Relaxed crystal structures

Rb2PbSn (C2/c), relaxed in r2SCAN+rVV10:
{"group": "C2/c", "cell": {"a": 14.385, "b": 7.694, "c": 13.563, "beta": 113.69}, "sites": [["Rb", "8f", 0.3632, 0.6808, 0.3607], ["Rb", "8f", 0.6476, 0.9179, 0.4499], ["Pb", "8f", 0.4258, 0.1763, 0.3122], ["Sn", "8f", 0.5906, 0.4417, 0.3535]]}

Pb3YbSn2S8 (P1), relaxed in r2SCAN+rVV10:
{"group": "P1", "cell": {"a": 6.881, "b": 6.953, "c": 7.94, "alpha": 89.7, "beta": 107.69, "gamma": 90.1}, "sites": [["Yb", "1a", 0.753, 0.275, 0.05], ["Pb", "1a", 0.3133, 0.7781, 0.9443], ["Pb", "1a", 0.2706, 0.8311, 0.4319], ["Pb", "1a", 0.7856, 0.323, 0.5604], ["Sn", "1a", 0.2874, 0.2643, 0.1735], ["Sn", "1a", 0.7763, 0.7558, 0.8136], ["S", "1a", 0.0627, 0.168, 0.8914], ["S", "1a", 0.9854, 0.655, 0.1043], ["S", "1a", 0.0832, 0.1971, 0.3664], ["S", "1a", 0.9629, 0.6987, 0.6063], ["S", "1a", 0.5411, 1.0099, 0.2446], ["S", "1a", 0.5341, 0.5162, 0.2278], ["S", "1a", 0.5492, 0.0257, 0.7638], ["S", "1a", 0.531, 0.496, 0.7472]]}

PbYbSnTe3 (P3m1), relaxed in r2SCAN+rVV10:
{"group": "P3m1", "cell": {"a": 4.502, "c": 11.112}, "sites": [["Yb", "1a", 0, 0, 0], ["Te", "1b", "1/3", "2/3", 0.1577], ["Pb", "1c", "2/3", "1/3", 0.3354], ["Te", "1a", 0, 0, 0.508], ["Sn", "1b", "1/3", "2/3", 0.6712], ["Te", "1c", "2/3", "1/3", 0.8395]]}

Cs8Pb3Sn2S4 (P1), relaxed in r2SCAN+rVV10:
{"group": "P1", "cell": {"a": 8.317, "b": 8.311, "c": 13.852, "alpha": 110.58, "beta": 110.75, "gamma": 54.87}, "sites": [["Pb", "1a", 0.2495, 0.602, 0.312], ["Pb", "1a", 0.3952, 0.7497, 0.1964], ["Pb", "1a", 0.1407, 0.04, 0.3607], ["Sn", "1a", 0.9691, 0.8531, 0.1512], ["Sn", "1a", 0.7904, 0.211, 0.7551], ["S", "1a", 0.7055, 0.492, 0.6913], ["S", "1a", 0.5114, 0.2952, 0.8198], ["S", "1a", 0.8613, 0.9194, 0.6187], ["S", "1a", 0.0845, 0.1371, 0.8908], ["Cs", "1a", 0.6786, 0.0456, 0.3697], ["Cs", "1a", 0.951, 0.3198, 0.1363], ["Cs", "1a", 0.2814, 1.0017, 0.6632], ["Cs", "1a", 0.0014, 0.7205, 0.8495], ["Cs", "1a", 0.725, 0.5782, 0.4679], ["Cs", "1a", 0.4267, 0.2718, 0.0433], ["Cs", "1a", 0.2885, 0.4481, 0.5644], ["Cs", "1a", 0.5558, 0.7125, 0.9459]]}

Cs10Nb2Pb5Sn4S8 (Cm), relaxed in r2SCAN+rVV10:
{"group": "Cm", "cell": {"a": 16.843, "b": 17.022, "c": 11.684, "beta": 132.59}, "sites": [["Cs", "2a", 0, 0, 0], ["Cs", "2a", 0.1932, 0, 0.4551], ["Cs", "2a", 0.4154, 0, 0.2699], ["Cs", "2a", 0.721, 0, 0.386], ["Cs", "4b", 0.1179, 0.1822, 0.8005], ["Cs", "4b", 0.3983, 0.2646, 0.3335], ["Cs", "4b", 0.4336, 0.222, 0.9014], ["Nb", "4b", 0.1794, 0.251, 0.4029], ["Pb", "2a", 0.6829, 0, 0.6761], ["Pb", "4b", 0.0255, 0.4039, 0.6788], ["Pb", "4b", 0.279, 0.3755, 0.9303], ["Sn", "2a", 0.479, 0, 0.8493], ["Sn", "2a", 0.8639, 0, 0.183], ["Sn", "4b", 0.1723, 0.4031, 0.052], ["S", "4b", 0.0408, 0.3391, 0.2651], ["S", "4b", 0.1673, 0.1668, 0.2361], ["S", "4b", 0.1681, 0.1812, 0.5578], ["S", "4b", 0.3406, 0.317, 0.561]]}

Cs12TiPb5Sn3S4 (P1), relaxed in r2SCAN+rVV10:
{"group": "P1", "cell": {"a": 8.53, "b": 8.542, "c": 21.343, "alpha": 113.02, "beta": 112.9, "gamma": 52.44}, "sites": [["Ti", "1a", 0.0037, -0.0021, 0], ["S", "1a", 0.924, 0.2612, 0.9626], ["S", "1a", 0.7379, 0.0807, 0.0371], ["S", "1a", 0.0789, 0.7206, 0.9131], ["S", "1a", 0.28, 0.9228, 0.0872], ["Cs", "1a", 0.4887, 0.7982, 0.9447], ["Cs", "1a", 0.2029, 0.5138, 0.0549], ["Cs", "1a", 0.5005, 0.2422, 0.8732], ["Cs", "1a", 0.7606, 0.5017, 0.1268], ["Cs", "1a", 0.909, 0.7861, 0.3914], ["Cs", "1a", 0.8357, 0.4751, 0.4907], ["Cs", "1a", 0.1529, 0.0976, 0.2474], ["Cs", "1a", 0.6244, 0.0666, 0.1762], ["Cs", "1a", 0.2239, 0.0879, 0.6073], ["Cs", "1a", 0.5211, 0.1654, 0.5077], ["Cs", "1a", 0.9057, 0.8477, 0.7538], ["Cs", "1a", 0.9375, 0.3734, 0.8224], ["Pb", "1a", 0.4576, 0.3799, 0.3545], ["Pb", "1a", 0.5966, 0.5423, 0.2921], ["Sn", "1a", 0.3105, 0.8246, 0.3893], ["Sn", "1a", 0.1722, 0.6346, 0.2491], ["Pb", "1a", 0.6251, 0.5393, 0.6444], ["Pb", "1a", 0.46, 0.4052, 0.7075], ["Pb", "1a", 0.1668, 0.696, 0.6081], ["Sn", "1a", 0.373, 0.8273, 0.7508]]}

Cs8Rb4TiPb5Sn3S4 (P1), relaxed in r2SCAN+rVV10:
{"group": "P1", "cell": {"a": 8.489, "b": 8.504, "c": 21.123, "alpha": 113.79, "beta": 113.67, "gamma": 52.29}, "sites": [["Ti", "1a", 0.0202, -0.0184, 0.0002], ["S", "1a", 0.9419, 0.252, 0.9667], ["S", "1a", 0.7463, 0.0644, 0.0332], ["S", "1a", 0.1086, 0.7002, 0.9122], ["S", "1a", 0.3003, 0.8934, 0.0885], ["Rb", "1a", 0.4719, 0.8108, 0.9446], ["Rb", "1a", 0.193, 0.5287, 0.0549], ["Rb", "1a", 0.5198, 0.2422, 0.879], ["Rb", "1a", 0.7609, 0.483, 0.1212], ["Cs", "1a", 0.9013, 0.786, 0.3893], ["Cs", "1a", 0.8306, 0.4825, 0.4909], ["Cs", "1a", 0.1431, 0.0971, 0.2442], ["Cs", "1a", 0.6241, 0.0577, 0.172], ["Cs", "1a", 0.2242, 0.0955, 0.6096], ["Cs", "1a", 0.5131, 0.1711, 0.5073], ["Cs", "1a", 0.9064, 0.857, 0.7572], ["Cs", "1a", 0.9471, 0.3732, 0.8267], ["Pb", "1a", 0.4554, 0.3763, 0.352], ["Pb", "1a", 0.5869, 0.5414, 0.2874], ["Sn", "1a", 0.2992, 0.8262, 0.3855], ["Sn", "1a", 0.1624, 0.6236, 0.2433], ["Pb", "1a", 0.629, 0.5411, 0.6468], ["Pb", "1a", 0.4613, 0.4148, 0.7122], ["Pb", "1a", 0.165, 0.7077, 0.6121], ["Sn", "1a", 0.3847, 0.8366, 0.7567]]}

Cs10Rb2TiPb5Sn3S4 (P1), relaxed in r2SCAN+rVV10:
{"group": "P1", "cell": {"a": 8.537, "b": 8.549, "c": 21.257, "alpha": 113.99, "beta": 113.86, "gamma": 51.99}, "sites": [["Ti", "1a", 0.0167, 0.985, 0.0001], ["S", "1a", 0.9303, 0.2511, 0.9628], ["S", "1a", 0.7482, 0.0742, 0.037], ["S", "1a", 0.0978, 0.7031, 0.9125], ["S", "1a", 0.2974, 0.9041, 0.0879], ["Cs", "1a", 0.4995, 0.7894, 0.9448], ["Cs", "1a", 0.2113, 0.5031, 0.0547], ["Rb", "1a", 0.5137, 0.2412, 0.8784], ["Rb", "1a", 0.7612, 0.4887, 0.1218], ["Cs", "1a", 0.9039, 0.7837, 0.3908], ["Cs", "1a", 0.8305, 0.4835, 0.4916], ["Cs", "1a", 0.1435, 0.0956, 0.2436], ["Cs", "1a", 0.628, 0.0594, 0.1748], ["Cs", "1a", 0.227, 0.0928, 0.6082], ["Cs", "1a", 0.5113, 0.1717, 0.5066], ["Cs", "1a", 0.9076, 0.8569, 0.7576], ["Cs", "1a", 0.945, 0.3695, 0.8237], ["Pb", "1a", 0.4568, 0.3782, 0.3536], ["Pb", "1a", 0.5847, 0.5444, 0.2891], ["Sn", "1a", 0.2975, 0.8288, 0.3871], ["Sn", "1a", 0.1617, 0.6268, 0.2461], ["Pb", "1a", 0.6268, 0.5398, 0.6452], ["Pb", "1a", 0.4582, 0.417, 0.7106], ["Pb", "1a", 0.1622, 0.7099, 0.6107], ["Sn", "1a", 0.3816, 0.8374, 0.754]]}

Cs10Rb2TiPb5Sn3S4 (P-1), relaxed in r2SCAN+rVV10:
{"group": "P-1", "cell": {"a": 8.298, "b": 8.299, "c": 41.115, "alpha": 111.17, "beta": 111.07, "gamma": 55.46}, "sites": [["Ti", "2i", 0.824, 0.1784, 0.2505], ["S", "2i", 0.7376, 0.4417, 0.2287], ["S", "2i", 0.5594, 0.2659, 0.2721], ["S", "2i", 0.8984, 0.8961, 0.208], ["S", "2i", 0.1052, 0.1048, 0.2931], ["Cs", "2i", 0.3259, -0.0279, 0.2207], ["Cs", "2i", 1.0301, 0.6767, 0.2802], ["Rb", "2i", 0.3132, 0.4442, 0.191], ["Rb", "2i", 0.5582, 0.6899, 0.31], ["Cs", "2i", 0.6746, 0.0364, 0.4522], ["Cs", "2i", 0.7281, 0.571, 0.4836], ["Cs", "2i", 0.944, 0.2986, 0.3716], ["Cs", "2i", 0.443, 0.244, 0.3444], ["Cs", "2i", 0.9683, 0.3285, 0.0493], ["Cs", "2i", 0.4297, 0.2746, 0.0164], ["Cs", "2i", 0.706, 0.0581, 0.1298], ["Cs", "2i", 0.7601, 0.5577, 0.1563], ["Pb", "2i", 0.2503, 0.5891, 0.4338], ["Pb", "2i", 0.3885, 0.7368, 0.3928], ["Sn", "2i", 0.1346, 0.0188, 0.4462], ["Sn", "2i", 0.9678, 0.8242, 0.3782], ["Pb", "2i", 0.4169, 0.7506, 0.067], ["Pb", "2i", 0.2684, 0.6123, 0.1079], ["Pb", "2i", 0.9764, 0.8681, 0.0529], ["Sn", "2i", 0.1816, 0.0325, 0.1227]]}

Cs10Rb2TiPb5Sn3S4 (P21/m), relaxed in r2SCAN+rVV10:
{"group": "P2_1/m", "cell": {"a": 9.626, "b": 9.764, "c": 23.09, "beta": 89.76}, "sites": [["Ti", "2e", 0.2493, 0.25, 0.0782], ["S", "2e", 0.4451, 0.25, 0.1325], ["S", "2e", 0.0545, 0.25, 0.1337], ["S", "4f", 0.2493, 0.0523, 0.0249], ["Cs", "4f", 0.2473, 0.9783, 0.1949], ["Rb", "2e", 0.5208, 0.25, 0.971], ["Rb", "2e", 0.9813, 0.25, 0.9689], ["Sn", "2e", 0.4052, 0.25, 0.456], ["Sn", "2e", 0.0953, 0.25, 0.4563], ["Pb", "4f", 0.2507, 0.0893, 0.3674], ["Cs", "4f", 0.2496, 0.9636, 0.5493], ["Cs", "2e", 0.5403, 0.25, 0.2768], ["Cs", "2e", 0.9603, 0.25, 0.2783], ["Pb", "2e", 0.4139, 0.25, 0.8034], ["Sn", "2e", 0.0928, 0.25, 0.8033], ["Pb", "4f", 0.2473, 0.0904, 0.7142], ["Cs", "4f", 0.2487, 0.9494, 0.8838], ["Cs", "2e", 0.5365, 0.25, 0.6211], ["Cs", "2e", 0.9607, 0.25, 0.6214]]}
